Relaxed surfaces of Nd2NiIrC4 (Pmm2)

Miller indices refer to the conventional cell with roughly a = 3.8 Å, b = 4.6 Å, c = 6.4 Å. A slab's termination, or an adsorbate's site, needn't be the most stable one. Unless it was free, the lattice is the bulk crystal's, which may come from another functional.

A (100) slab with C added as an adsorbate (C17Ir4Nd8Ni4), relaxed in RPBE with the first 18 atoms held:
33
Lattice="4.6353 6.4172 0 -4.6353 6.4172 0 0 0 23.2367" pbc="T T F"
Nd 0 0.019 6.834
Nd 0 6.436 6.834
Ni 0 4 8.403
C -3.001 5.13 8.407
C -1.634 5.13 8.407
C 1.634 5.13 8.407
C 3.001 5.13 8.407
Ir -2.318 7.214 8.38
Ir 2.318 7.214 8.38
Ni 0 10.417 8.403
C -0.674 2.103 8.452
C 0.674 2.103 8.452
C -0.674 8.52 8.452
C 0.674 8.52 8.452
Nd -2.318 3.231 10.368
Nd 2.318 3.231 10.368
Nd 0 6.397 10.368
Nd 0 12.814 10.368
C -3.014 5.178 12.158
C -1.613 5.183 12.186
C 1.613 5.183 12.186
C 3.014 5.178 12.158
Ni 0 10.415 12.19
Ni 0 4.069 12.279
Ir -2.296 7.18 12.275
Ir 2.296 7.18 12.275
C -0.672 8.472 12.336
C 0.672 8.472 12.336
C -0.717 2.033 12.521
C 0.717 2.033 12.521
C 0 2.635 13.748
Nd -2.311 3.341 13.938
Nd 2.311 3.341 13.938

A (100) slab with C added as an adsorbate (C17Ir4Nd8Ni4), relaxed in RPBE with the first 18 atoms held:
33
Lattice="4.6353 6.4172 0 -4.6353 6.4172 0 0 0 23.2367" pbc="T T F"
Nd -2.318 3.277 6.868
Nd 2.318 3.277 6.868
C -0.672 2.036 8.444
C 0.672 2.036 8.444
Ni 0 4.005 8.45
Ir -2.318 7.164 8.426
Ir 2.318 7.164 8.426
C -0.672 8.454 8.444
C 0.672 8.454 8.444
Ni 0 10.422 8.45
C -3.021 5.17 8.52
C -1.614 5.17 8.52
C 1.614 5.17 8.52
C 3.021 5.17 8.52
Nd -2.318 3.231 10.368
Nd 2.318 3.231 10.368
Nd 0 6.397 10.368
Nd 0 12.814 10.368
C -0.666 2.06 12.225
C 0.666 8.477 12.225
C 0.689 2.052 12.261
Ni 0.046 3.936 12.263
C 1.631 5.109 12.326
C 3.004 5.109 12.326
Ir 2.318 7.169 12.271
C -0.689 8.469 12.261
Ni -0.045 10.353 12.263
Ir -2.318 7.215 12.383
C -3.062 5.103 12.469
C -1.573 5.103 12.469
C -2.317 5.495 13.748
Nd 0.004 6.408 13.953
Nd -0.004 12.825 13.952
